Relaxed point defects in BaNb4O11 (P6322)

Each is one defect in a periodic cell, named by the atoms that it adds and removes. Nearby atoms may have rearranged, and its site needn't be the most stable one. Unless it was free, the lattice is the bulk crystal's, which may come from another functional.

One interstitial Nb atom (Ba6Nb25O66, charge +4, atomic moments summing to 0.9 μB), loosely relaxed in r2SCAN:
97
Lattice="9.5031 5.4866 0 0 10.9732 0 0 0 12.4578" pbc="T T T"
Nb 7.418 9.039 0.016
O 5.552 9.623 0.036
Nb 4.007 10.943 0.022
Nb 7.373 12.849 0.013
O 8.88 15.26 0.033
O 8.835 6.79 0.098
O 1.629 10.954 0.088
O 7.907 10.977 0.05
O 5.494 12.34 0.077
O 0.015 3.705 0.443
O 6.327 3.709 0.445
O 3.18 9.065 0.457
Nb 0.007 10.966 1.653
O 3.913 3.044 1.891
O 0.682 6.073 1.892
O 4.907 7.331 1.882
O 7.341 8.506 1.879
O 3.729 11.314 1.911
O 7.962 13.096 1.861
O 1.153 1.555 2.055
O 0.767 9.21 2.099
O 7.632 5.726 2.184
Ba 6.204 3.609 3.121
Ba 0.028 3.799 3.113
Ba 3.269 9.032 3.122
Nb 6.411 7.298 3.166
Nb 3.147 12.725 3.185
Nb 9.452 12.876 3.169
O 2.186 3.051 4.299
O 5.735 5.847 4.293
O 1.547 7.528 4.3
O 8.026 7.487 4.317
O 5.536 8.592 4.293
O 2.433 11.243 4.303
O 8.775 11.472 4.276
O 4.682 12.846 4.286
O 8.52 14.2 4.315
O 3.213 9.093 5.808
O 9.477 9.204 5.805
O 6.306 14.608 5.802
Nb 2.007 3.512 6.227
O 3.956 4.033 6.195
O 1.615 5.478 6.184
Nb 5.411 5.476 6.223
O 3.925 6.728 6.181
Nb 2.06 7.406 6.221
Nb 8.401 7.449 6.207
Nb 5.267 9.074 6.209
O 7.115 9.656 6.217
Nb 2.257 10.934 6.212
O 4.75 10.982 6.205
Nb 8.561 11.043 6.22
O 7.079 12.307 6.217
Nb 8.378 14.561 6.221
O 0.784 1.384 6.259
O 7.944 5.491 6.258
O 0.781 9.651 6.263
Nb 5.159 12.963 6.256
O 0.01 7.337 6.637
O 6.338 7.308 6.626
O 3.137 12.775 6.653
O 5.641 5.051 8.136
O 2.304 7.833 8.135
O 8.557 7.911 8.136
O 4.847 9.021 8.142
O 2.565 10.561 8.132
O 8.773 10.649 8.148
O 7.876 14.44 8.129
O 1.55 3.545 8.152
O 5.402 13.259 8.159
Nb 3.285 9.145 9.249
Ba 6.365 7.268 9.319
Ba 0.009 7.355 9.321
Nb 9.426 9.219 9.26
Ba 3.135 12.782 9.322
Nb 6.318 14.574 9.295
O 0.865 2.323 10.524
O 7.052 5.057 10.515
O 1.591 9.057 10.504
O 4.757 3.46 10.576
O 0.616 5.128 10.568
O 4.13 7.859 10.563
O 7.952 8.96 10.596
O 3.793 10.558 10.58
O 7.255 13.35 10.605
O 3.151 1.822 12.017
O 6.39 7.266 12.045
O 9.478 12.859 12.044
Nb 1.195 2.159 12.321
Nb 7.179 5.44 12.346
Nb 1.26 8.886 12.292
Nb 4.291 3.505 12.444
O 2.32 4.063 12.44
Nb 0.861 5.531 12.432
O 4.683 5.462 12.419
O 2.352 6.882 12.399
Nb 4.332 7.392 12.431

O in place of one Ba atom (Ba5Nb24O67, charge +2, atomic moments summing to 1.7 μB), loosely relaxed in r2SCAN:
96
Lattice="9.5031 5.4866 0 0 10.9732 0 0 0 12.4578" pbc="T T T"
O 8.789 6.603 0.027
Nb 4.411 7.505 0.047
Nb 0.991 1.864 0.132
Nb 7.423 9.193 0.096
O 5.467 9.578 0.063
O 1.682 10.914 0.071
O 0.016 3.659 0.308
O 3.183 9.158 0.464
O 6.343 14.618 0.467
O 0.714 5.824 1.832
O 4.032 3.181 1.911
O 7.063 5.873 1.927
O 4.857 7.483 1.921
O 0.896 8.607 1.945
O 7.911 12.872 1.905
O 1.464 2.036 2.004
O 7.358 8.701 1.951
O 3.854 11.418 1.982
Nb 0.052 7.256 2.911
Nb 3.105 1.795 2.991
Nb 6.547 7.357 3.064
Ba 3.196 9.152 3.101
Ba 6.334 14.603 3.11
O 0.532 4.2 3.625
O 1.693 3.874 4.173
O 9.359 10.764 4.238
O 5.8 5.904 4.344
O 1.6 7.376 4.289
O 8.033 7.551 4.334
O 5.467 8.595 4.303
O 2.412 11.459 4.314
O 8.543 13.772 4.334
O 4.492 13.175 4.4
O 3.166 9.192 5.741
O 6.34 3.671 5.795
O 7.097 12.207 6.047
O 0.107 3.518 6.077
O 3.857 4.287 6.096
O 8.11 5.427 6.148
Nb 5.332 5.513 6.151
O 3.973 6.995 6.188
Nb 8.32 7.455 6.209
Nb 1.949 7.562 6.154
Nb 5.187 8.928 6.158
O 0.838 9.415 6.184
O 7.146 9.535 6.201
Nb 2.248 10.955 6.226
O 4.718 10.951 6.173
Nb 5.234 12.807 6.17
Nb 8.334 14.389 6.161
O 0.524 0.966 6.34
Nb 8.615 10.834 6.341
O 1.583 5.611 6.447
Nb 2.038 3.756 6.528
O 2.914 1.905 6.568
O 9.435 12.727 6.617
O 6.36 7.26 6.657
O 5.293 13.328 8.015
O 5.689 5.076 8.072
O 2.281 7.862 8.143
O 4.806 9.012 8.122
O 2.558 10.582 8.093
O 8.741 10.569 8.148
O 7.851 14.337 8.062
O 8.61 7.869 8.193
O 1.688 3.702 8.338
Nb 6.297 3.646 9.266
Ba 0.018 7.299 9.322
Ba 6.344 7.282 9.349
Nb 3.246 9.07 9.271
Ba 3.113 1.798 9.353
Nb 9.422 9.031 9.527
O 4.759 3.483 10.498
O 7.014 5.029 10.499
O 0.646 5.101 10.538
O 4.125 7.897 10.548
O 1.591 9.039 10.52
O 7.215 13.285 10.497
O 0.842 2.263 10.576
O 7.844 9.051 10.574
O 3.839 10.601 10.551
O 0.018 7.244 12.017
O 3.053 1.887 12.074
O 6.451 7.353 12.057
Nb 4.358 3.475 12.436
O 2.589 4.337 12.374
Nb 1.068 5.428 12.422
Nb 7.179 5.439 12.424
O 4.919 5.512 12.416
O 2.409 6.993 12.445
Nb 1.192 8.916 12.365
Nb 3.959 11.007 12.383
O 7.701 11.043 12.436
O 5.423 12.439 12.438
Nb 7.488 13.004 12.385
O 8.677 14.945 12.423

O in place of one Ba atom (Ba5Nb24O67, charge +4), loosely relaxed in r2SCAN:
96
Lattice="9.5031 5.4866 0 0 10.9732 0 0 0 12.4578" pbc="T T T"
Nb 1.166 1.8 0
Nb 4.304 3.5 0.008
O 2.377 4.187 0.046
Nb 1.05 5.523 0.014
O 4.771 5.504 0.041
Nb 6.961 5.462 0.008
O 5.445 9.64 0.013
O 1.781 10.918 0.011
O 7.926 10.983 0.006
O 5.471 12.325 0.026
O 8.923 15.629 0.029
Nb 1.209 8.943 0.064
Nb 3.948 11.016 0.096
Nb 7.382 12.82 0.065
O 6.357 14.605 0.445
O 3.187 9.095 0.464
O 9.217 8.732 0.559
O 1.55 2.021 1.865
O 4.083 3.098 1.92
O 0.573 5.718 1.857
O 7.046 5.921 1.894
O 4.919 7.615 1.853
O 0.908 8.523 1.898
O 7.414 8.764 1.87
O 3.752 11.399 1.931
O 7.928 12.95 1.896
O 8.838 8.614 1.97
Nb 2.996 1.975 3.147
Nb 0.041 7.071 3.138
Ba 3.156 9.143 3.126
Nb 6.322 7.278 3.208
Ba 6.373 14.629 3.166
O 2.145 3.23 4.323
O 5.546 5.945 4.251
O 1.564 7.372 4.283
O 7.985 7.49 4.275
O 5.475 8.684 4.308
O 2.455 11.417 4.329
O 8.811 11.235 4.359
O 4.677 13.036 4.366
O 8.613 13.974 4.353
O 3.203 9.139 5.744
O 6.688 4.172 5.805
O 0.042 3.729 5.927
O 4.067 3.955 6.149
Nb 8.301 7.709 6.119
O 6.949 12.342 6.125
Nb 2.041 3.723 6.185
O 4.037 7.004 6.204
O 0.941 9.434 6.207
Nb 2.346 10.919 6.213
Nb 8.389 11.011 6.206
Nb 5.051 12.82 6.218
Nb 8.518 14.496 6.174
O 0.446 0.911 6.278
Nb 5.278 5.43 6.311
O 1.916 5.571 6.274
O 8.688 5.665 6.34
Nb 2.025 7.537 6.275
Nb 5.155 8.845 6.257
O 7.07 9.536 6.275
O 4.586 10.97 6.291
O 2.872 1.841 6.63
O 6.423 7.201 6.596
O 9.462 12.728 6.628
O 5.554 5.088 8.145
O 2.284 7.847 8.128
O 8.639 7.905 8.149
O 4.787 8.97 8.139
O 2.509 10.553 8.145
O 8.782 10.645 8.126
O 5.324 13.363 8.095
O 7.875 14.458 8.095
O 1.597 3.651 8.181
Ba 3.081 1.852 9.342
Nb 0.007 3.725 9.257
Ba 6.421 7.233 9.295
Nb 6.359 14.525 9.325
Ba 0.017 7.36 9.369
Nb 3.21 9.214 9.406
O 7.794 9.118 10.483
O 3.84 10.62 10.548
O 4.732 3.476 10.594
O 6.946 5.023 10.55
O 4.2 7.872 10.578
O 1.67 8.958 10.573
O 7.2 13.295 10.564
O 0.795 2.443 10.675
O 0.527 5.136 10.664
O 3.12 1.878 12.029
O 6.428 7.323 12.027
O 9.396 13.013 12.076
O 8.939 6.102 12.306
Nb 7.256 9.212 12.257
O 2.373 6.909 12.424
Nb 4.354 7.482 12.443

O in place of one Ba atom (Ba5Nb24O67, charge -2), loosely relaxed in r2SCAN:
96
Lattice="9.5031 5.4866 0 0 10.9732 0 0 0 12.4578" pbc="T T T"
Nb 1.061 5.417 0.016
Nb 7.173 5.442 0.015
O 2.426 6.954 0.042
Nb 4.399 7.518 0.021
O 1.658 10.892 0.015
Nb 3.998 11.018 0.038
O 7.735 11.038 0.009
Nb 1.174 8.887 0.055
O 0.062 3.662 0.241
O 3.198 9.149 0.478
O 6.337 14.609 0.489
O 7.881 8.263 1.811
O 1.505 1.99 1.879
O 4.054 3.144 1.928
O 0.702 5.785 1.898
O 7.012 5.834 1.93
O 4.867 7.499 1.92
O 0.927 8.548 1.93
O 3.787 11.395 1.924
O 7.93 12.913 1.938
O 6.998 9.318 2.389
Nb 3.012 1.935 3.064
Nb 6.499 7.407 3.102
Ba 3.187 9.145 3.131
Nb 9.494 12.595 3.092
Ba 6.341 14.609 3.147
O 2.188 3.191 4.293
O 5.749 5.921 4.335
O 1.565 7.435 4.313
O 7.976 7.481 4.345
O 8.836 11.293 4.326
O 2.488 11.397 4.313
O 4.699 12.974 4.334
O 8.597 14.069 4.334
O 5.395 8.551 4.377
O 3.161 9.135 5.792
O 9.501 9.156 5.83
O 6.352 14.633 5.838
Nb 1.988 3.524 6.166
O 3.853 4.269 6.16
Nb 5.334 5.488 6.182
O 8.14 5.526 6.207
Nb 1.956 7.488 6.229
Nb 8.402 7.504 6.214
Nb 5.186 8.91 6.242
O 0.882 9.582 6.225
O 4.647 10.927 6.242
Nb 8.6 10.923 6.22
Nb 2.366 11.016 6.22
O 7.017 12.118 6.164
Nb 5.252 12.85 6.167
Nb 8.45 14.613 6.159
O 0.875 1.451 6.278
O 1.533 5.52 6.271
O 3.957 6.936 6.257
O 7.134 9.509 6.287
O 9.426 12.815 6.645
O 3.212 1.892 6.652
O 6.366 7.244 6.674
O 5.657 5.101 8.122
O 2.225 7.866 8.144
O 5.436 13.324 8.116
O 7.942 14.509 8.122
O 1.612 3.562 8.164
O 8.611 7.852 8.184
O 4.751 8.971 8.174
O 2.517 10.599 8.155
O 8.824 10.59 8.161
Ba 3.178 1.845 9.337
Nb 0.067 3.662 9.323
Ba 9.491 12.799 9.345
Nb 6.37 14.63 9.257
Ba 6.37 7.312 9.362
Nb 3.167 9.155 9.361
O 0.895 2.311 10.531
O 4.77 3.519 10.535
O 0.729 5.101 10.54
O 7.008 5.07 10.539
O 7.239 13.318 10.54
O 4.128 7.86 10.565
O 1.605 8.948 10.565
O 7.903 9.081 10.584
O 3.805 10.606 10.561
O 3.097 1.877 12.042
O 0.027 7.219 12.046
O 6.446 7.356 12.066
Nb 4.371 3.479 12.422
O 2.594 4.324 12.437
O 4.907 5.51 12.445
O 8.789 6.595 12.419
Nb 7.472 9.162 12.433
O 5.486 9.57 12.442
Nb 7.508 12.998 12.446
Nb 1.016 1.832 12.456
O 5.475 12.42 12.451
O 8.672 14.936 12.455

O in place of one Ba atom (Ba5Nb24O67, charge +1, atomic moments summing to 0.9 μB), loosely relaxed in r2SCAN:
96
Lattice="9.5031 5.4866 0 0 10.9732 0 0 0 12.4578" pbc="T T T"
O 8.784 6.615 0.01
Nb 0.993 1.865 0.12
Nb 4.408 7.512 0.05
Nb 7.428 9.187 0.082
O 5.471 9.59 0.062
O 1.675 10.919 0.068
O 0.016 3.666 0.3
O 3.182 9.166 0.467
O 6.34 14.619 0.465
O 0.708 5.836 1.826
O 4.016 3.181 1.903
O 7.067 5.874 1.925
O 4.861 7.498 1.913
O 0.902 8.621 1.947
O 7.375 8.696 1.94
O 7.913 12.871 1.907
O 1.442 2.047 1.99
O 3.831 11.419 1.982
Nb 0.061 7.276 2.916
Nb 3.08 1.797 2.999
Nb 6.565 7.359 3.071
Ba 3.2 9.158 3.118
Ba 6.318 14.596 3.109
O 0.561 4.203 3.625
O 1.719 3.832 4.19
O 9.404 10.746 4.24
O 5.753 5.906 4.296
O 1.605 7.379 4.284
O 8.038 7.504 4.347
O 5.484 8.607 4.285
O 2.377 11.468 4.313
O 8.545 13.797 4.314
O 4.463 13.164 4.372
O 3.147 9.203 5.753
O 6.273 14.551 5.766
O 0.104 3.52 6.09
O 3.909 4.297 6.145
Nb 5.47 5.505 6.136
Nb 5.169 8.918 6.146
O 4.775 10.94 6.128
O 7.124 12.247 6.073
O 7.799 5.386 6.158
O 4.02 7.01 6.182
Nb 8.363 7.36 6.229
Nb 1.965 7.565 6.158
O 0.79 9.42 6.185
O 7.13 9.56 6.192
Nb 2.174 10.993 6.235
Nb 5.182 12.814 6.18
Nb 8.293 14.367 6.161
Nb 8.593 10.806 6.347
O 0.578 1.009 6.372
O 1.637 5.608 6.444
Nb 2.079 3.762 6.499
O 3.026 1.904 6.591
O 9.455 12.706 6.606
O 6.36 7.293 6.683
O 5.674 5.062 8.113
O 2.293 7.863 8.146
O 4.815 9.047 8.133
O 2.539 10.592 8.101
O 5.334 13.286 8.056
O 7.861 14.346 8.075
O 8.606 7.838 8.198
O 8.733 10.562 8.167
O 1.682 3.679 8.315
Nb 6.29 3.636 9.254
Ba 0.021 7.297 9.306
Ba 6.332 7.277 9.349
Nb 3.254 9.093 9.255
Ba 3.118 1.809 9.35
Nb 9.43 9.03 9.499
O 4.762 3.476 10.51
O 7.017 5.03 10.513
O 0.645 5.099 10.533
O 1.585 9.046 10.518
O 7.228 13.281 10.509
O 0.85 2.273 10.571
O 4.123 7.918 10.551
O 7.853 9.038 10.569
O 3.833 10.613 10.556
O 0.022 7.248 12.012
O 3.054 1.89 12.074
O 6.445 7.357 12.055
Nb 4.352 3.484 12.437
O 2.585 4.347 12.367
Nb 1.058 5.433 12.418
Nb 7.18 5.44 12.419
O 4.913 5.516 12.419
O 2.407 7 12.443
Nb 1.193 8.921 12.355
Nb 3.963 11.014 12.389
O 7.709 11.041 12.428
Nb 7.489 13.004 12.385
O 8.682 14.95 12.435
O 5.427 12.433 12.453

O in place of one Ba atom (Ba5Nb24O67, charge +5, atomic moments summing to 0.9 μB), loosely relaxed in r2SCAN:
96
Lattice="9.5031 5.4866 0 0 10.9732 0 0 0 12.4578" pbc="T T T"
Nb 1.175 1.79 0.012
Nb 4.29 3.545 0.013
O 2.373 4.217 0.032
O 4.807 5.538 0.038
Nb 6.999 5.453 0.022
Nb 1.055 5.576 0.01
Nb 1.242 8.936 0.064
Nb 3.965 11.028 0.081
O 7.978 10.958 0.08
O 5.503 12.297 0.053
Nb 7.392 12.813 0.089
O 8.946 15.604 0.09
O 3.224 9.11 0.467
O 6.361 14.602 0.46
O 9.132 8.704 0.55
O 4.991 7.659 1.846
O 1.488 2.038 1.868
O 4.067 3.092 1.908
O 0.579 5.693 1.855
O 7.052 5.935 1.917
O 0.948 8.498 1.894
O 8.743 8.699 1.942
O 3.723 11.408 1.92
O 7.956 12.962 1.898
O 7.461 8.906 1.952
Nb 2.991 1.959 3.139
Nb 0.076 7.075 3.149
Ba 3.176 9.153 3.135
Ba 6.367 14.586 3.179
Nb 6.26 7.191 3.28
O 5.422 5.877 4.24
O 2.138 3.248 4.292
O 1.585 7.365 4.285
O 7.962 7.447 4.271
O 5.47 8.653 4.324
O 8.816 11.222 4.339
O 2.437 11.415 4.329
O 4.64 13.016 4.36
O 8.629 13.972 4.354
O 6.693 4.205 5.807
O 3.206 9.129 5.755
O 0.038 3.717 5.911
Nb 2.033 3.715 6.145
Nb 8.301 7.694 6.115
O 6.942 12.362 6.097
O 4.071 3.909 6.157
O 4.043 6.995 6.239
O 0.942 9.425 6.229
Nb 2.339 10.91 6.214
Nb 8.375 11.015 6.183
Nb 5.039 12.812 6.224
Nb 8.516 14.494 6.174
O 0.445 0.9 6.29
O 1.933 5.559 6.258
Nb 2.029 7.53 6.294
Nb 5.157 8.835 6.277
O 7.07 9.527 6.267
O 4.58 10.967 6.293
Nb 5.252 5.401 6.356
O 8.693 5.656 6.36
O 2.844 1.837 6.631
O 6.425 7.173 6.592
O 9.465 12.722 6.616
O 2.303 7.84 8.141
O 8.644 7.909 8.144
O 8.799 10.671 8.089
O 5.314 13.322 8.113
O 7.853 14.442 8.097
O 1.593 3.681 8.186
O 5.513 5.047 8.178
O 4.817 8.958 8.155
O 2.528 10.544 8.152
Nb 0.012 3.757 9.214
Ba 3.042 1.856 9.343
Ba 6.458 7.169 9.276
Nb 6.357 14.472 9.341
Ba 0.023 7.38 9.359
Nb 3.238 9.219 9.405
O 7.576 9.352 10.25
O 3.852 10.635 10.547
O 4.729 3.452 10.613
O 6.948 4.986 10.581
O 4.267 7.886 10.585
O 1.709 8.939 10.58
O 7.208 13.263 10.58
O 0.659 2.474 10.722
O 0.481 5.131 10.68
O 3.116 1.893 12.03
O 6.548 7.361 12.036
Nb 7.252 9.275 12.033
O 9.42 13.004 12.077
O 8.965 6.062 12.323
O 2.411 6.933 12.425
Nb 4.404 7.513 12.442
O 5.476 9.65 12.446
O 1.798 10.918 12.445

O in place of one Ba atom (Ba5Nb24O67, charge +3, atomic moments summing to 0.9 μB), loosely relaxed in r2SCAN:
96
Lattice="9.5031 5.4866 0 0 10.9732 0 0 0 12.4578" pbc="T T T"
Nb 1.044 1.728 0.001
O 2.476 4.215 0.016
Nb 1.129 5.508 0.031
O 4.818 5.531 0.031
O 8.806 6.551 0
O 2.436 6.92 0.013
O 8.664 14.958 0.023
Nb 1.162 8.882 0.064
Nb 3.969 11.074 0.07
O 5.465 12.465 0.052
Nb 7.527 13.062 0.089
O 3.199 9.134 0.439
O 6.322 3.684 0.526
O 9.295 9.064 0.585
O 1.466 2.018 1.869
O 0.669 5.711 1.893
O 7.023 5.913 1.94
O 5.006 7.706 1.859
O 0.943 8.475 1.914
O 7.549 8.877 1.889
O 8.866 8.928 1.937
O 3.716 11.416 1.923
O 7.958 12.892 1.946
O 4.027 3.131 1.954
Nb 2.958 1.977 3.092
Ba 3.177 9.159 3.11
Nb 0.078 7.053 3.157
Nb 6.293 7.18 3.25
Ba 6.356 14.576 3.177
O 2.113 3.232 4.305
O 5.455 5.881 4.252
O 1.592 7.379 4.304
O 7.958 7.476 4.275
O 5.465 8.648 4.333
O 2.444 11.408 4.337
O 8.844 11.202 4.358
O 4.641 13.021 4.376
O 8.62 13.964 4.36
O 3.198 9.126 5.748
O 6.668 4.153 5.812
O 0.033 3.702 5.914
Nb 8.294 7.694 6.139
O 6.95 12.328 6.107
Nb 2.039 3.706 6.153
O 4.051 3.946 6.155
O 4.024 6.981 6.234
O 0.935 9.418 6.226
Nb 2.341 10.906 6.208
Nb 8.399 10.99 6.211
Nb 5.052 12.802 6.211
Nb 8.512 14.482 6.182
O 0.433 0.891 6.256
Nb 5.264 5.41 6.344
O 1.889 5.556 6.266
O 8.68 5.647 6.331
Nb 2.022 7.526 6.286
Nb 5.148 8.837 6.263
O 7.066 9.524 6.288
O 4.592 10.954 6.296
O 2.864 1.83 6.626
O 6.413 7.176 6.598
O 9.455 12.719 6.629
O 2.271 7.825 8.143
O 8.639 7.878 8.135
O 4.777 8.946 8.146
O 2.515 10.538 8.143
O 8.821 10.629 8.091
O 5.331 13.358 8.089
O 7.882 14.459 8.097
O 1.604 3.638 8.163
O 5.533 5.084 8.167
Ba 3.085 1.834 9.345
Nb 0.05 3.693 9.265
Ba 6.421 7.224 9.314
Nb 6.36 14.505 9.34
Nb 3.198 9.191 9.427
Ba 9.501 12.799 9.369
O 7.692 9.264 10.313
O 3.814 10.62 10.548
O 7.206 13.278 10.538
O 0.773 2.418 10.628
O 4.733 3.496 10.565
O 6.963 5.021 10.562
O 4.206 7.869 10.574
O 1.65 8.917 10.568
O 0.558 5.059 10.67
O 3.098 1.868 12.021
O 6.486 7.374 12.04
O 0.02 7.276 12.05
Nb 7.268 9.327 12.097
Nb 4.428 7.478 12.449
O 5.464 9.682 12.402
O 1.669 10.886 12.441
O 7.758 11.085 12.427
Nb 4.35 3.465 12.451
Nb 7.184 5.459 12.453

O in place of one Ba atom (Ba5Nb24O67, charge -1, atomic moments summing to 0.8 μB), loosely relaxed in r2SCAN:
96
Lattice="9.5031 5.4866 0 0 10.9732 0 0 0 12.4578" pbc="T T T"
Nb 1.023 1.835 0.002
Nb 1.072 5.44 0.006
O 4.895 5.541 0.012
Nb 7.178 5.476 0.012
Nb 4.42 7.516 0.026
O 5.542 9.631 0.034
O 1.643 10.907 0.02
Nb 4.044 11.029 0.035
O 5.495 12.451 0.012
Nb 7.537 13.054 0.018
O 8.673 14.957 0.006
O 2.437 6.947 0.056
Nb 1.187 8.91 0.069
O 0.006 3.662 0.242
O 6.338 3.668 0.491
O 3.215 9.158 0.465
O 7.615 8.46 1.838
O 1.496 2.025 1.881
O 4.062 3.14 1.931
O 0.689 5.764 1.885
O 7.009 5.843 1.948
O 4.939 7.602 1.913
O 0.933 8.533 1.924
O 3.774 11.399 1.919
O 7.946 12.89 1.925
O 7.012 9.442 2.508
Nb 3.017 1.928 3.049
Nb 0.023 7.083 3.12
Ba 3.173 9.151 3.135
Ba 6.352 14.569 3.143
Nb 6.416 7.259 3.238
O 2.193 3.22 4.266
O 5.725 5.839 4.342
O 1.577 7.41 4.31
O 7.981 7.522 4.296
O 8.825 11.256 4.302
O 2.49 11.403 4.314
O 4.686 12.979 4.346
O 8.604 14.035 4.337
O 5.331 8.469 4.411
O 3.162 9.111 5.808
O 9.483 9.151 5.816
O 6.359 14.622 5.85
Nb 1.962 3.475 6.128
O 8.162 5.526 6.142
O 7.006 12.104 6.147
O 3.854 4.204 6.175
Nb 1.964 7.449 6.249
Nb 8.394 7.5 6.213
O 0.886 9.577 6.228
O 4.645 10.915 6.237
Nb 8.592 10.929 6.218
Nb 2.379 10.992 6.218
Nb 5.244 12.858 6.171
Nb 8.464 14.617 6.154
O 0.885 1.472 6.261
Nb 5.294 5.432 6.267
O 1.526 5.489 6.262
O 3.936 6.872 6.278
Nb 5.192 8.914 6.275
O 7.123 9.498 6.278
O 9.427 12.803 6.643
O 3.207 1.867 6.653
O 6.368 7.215 6.661
O 5.627 5.085 8.141
O 2.232 7.853 8.149
O 8.838 10.587 8.14
O 5.442 13.32 8.125
O 7.943 14.527 8.116
O 1.649 3.57 8.164
O 8.633 7.842 8.152
O 4.75 8.941 8.177
O 2.529 10.586 8.161
Nb 0.121 3.665 9.278
Ba 6.381 7.274 9.336
Ba 3.19 12.804 9.343
Ba 9.495 12.796 9.346
Nb 6.392 14.582 9.283
Nb 3.161 9.155 9.379
O 7.852 9.122 10.442
O 0.882 2.324 10.533
O 4.771 3.526 10.547
O 0.713 5.091 10.539
O 7.244 13.316 10.53
O 7.002 5.063 10.557
O 4.16 7.882 10.582
O 1.617 8.942 10.564
O 3.82 10.602 10.57
O 3.113 1.876 12.046
O 0.045 7.253 12.045
O 6.469 7.385 12.047
Nb 7.508 9.237 12.256
Nb 4.369 3.483 12.428
O 2.571 4.304 12.435
O 7.767 11.084 12.365
O 8.785 6.623 12.455

O in place of one Nb atom (Ba6Nb23O67, charge +1), loosely relaxed in r2SCAN:
96
Lattice="9.5031 5.4866 0 0 10.9732 0 0 0 12.4578" pbc="T T T"
Nb 1.047 1.823 0.036
Nb 4.363 3.454 0.02
Nb 0.609 5.49 0.008
Nb 4.281 7.316 0.009
O 7.94 10.99 0.018
O 5.511 12.569 0.084
O 5.438 9.791 0.153
O 0.051 3.632 0.434
O 2.811 8.516 0.424
O 6.317 14.613 0.549
O 1.491 1.936 1.929
O 0.717 5.95 1.88
O 6.988 5.886 1.931
O 4.772 7.474 1.86
O 7.217 8.675 1.9
O 0.751 8.764 1.949
O 7.896 12.899 1.941
O 3.982 3.303 1.952
O 3.938 11.439 2.005
Ba 3.168 9.21 2.994
Nb 3.221 12.751 2.961
Ba 0.012 3.729 3.149
Nb 6.378 7.337 3.121
Nb 9.444 12.894 3.111
Ba 6.327 14.623 3.165
O 1.654 7.399 4.238
O 5.694 5.875 4.324
O 7.931 7.498 4.29
O 5.358 8.583 4.289
O 8.828 11.421 4.343
O 2.232 3.156 4.365
O 2.451 11.378 4.352
O 4.707 12.958 4.354
O 8.635 14.165 4.358
O 3.069 9.088 5.806
O 9.493 9.211 5.823
O 6.4 14.582 5.844
Nb 2.043 7.243 6.087
Nb 2.029 3.407 6.175
O 4.04 4.026 6.245
O 1.78 5.404 6.213
Nb 5.483 5.441 6.214
O 7.879 5.565 6.207
O 4.015 6.868 6.214
Nb 8.35 7.561 6.242
Nb 5.107 8.938 6.199
O 7.096 9.501 6.188
O 4.614 10.923 6.216
Nb 2.351 11.002 6.193
Nb 8.436 11.002 6.23
Nb 5.141 12.965 6.216
O 0.835 1.495 6.268
O 6.945 12.153 6.298
Nb 8.49 14.669 6.273
O 0.75 9.831 6.355
O 0.02 7.33 6.594
O 6.324 7.308 6.663
O 3.174 12.776 6.778
O 2.245 7.652 8.141
O 4.73 8.95 8.137
O 8.843 10.583 8.094
O 7.929 14.507 8.138
O 1.66 3.522 8.249
O 5.68 5.12 8.161
O 8.575 7.868 8.151
O 5.397 13.323 8.196
O 2.562 10.534 8.27
Nb 3.056 8.936 9.181
Nb 0.099 3.64 9.292
Nb 6.296 3.658 9.292
Ba 6.346 7.358 9.343
Ba 9.439 12.775 9.305
Ba 3.177 12.71 9.494
O 0.604 5.089 10.544
O 1.589 9.057 10.532
O 0.8 2.295 10.56
O 4.767 3.533 10.557
O 6.974 5.125 10.563
O 4.088 7.994 10.62
O 7.887 9.052 10.571
O 4.937 10.618 10.613
O 7.241 13.336 10.557
O 4.773 10.729 11.894
O 0.062 7.343 12.012
O 6.258 7.445 12.048
O 2.916 2.225 12.101
O 2.577 6.122 12.246
O 2.562 4.681 12.356
Nb 7.119 5.507 12.445
Nb 7.561 8.955 12.42
Nb 1.019 9.108 12.437
O 1.389 10.955 12.439
Nb 7.45 13.026 12.449
O 4.952 5.445 12.452
O 8.55 6.928 12.453
O 8.538 15.015 12.451
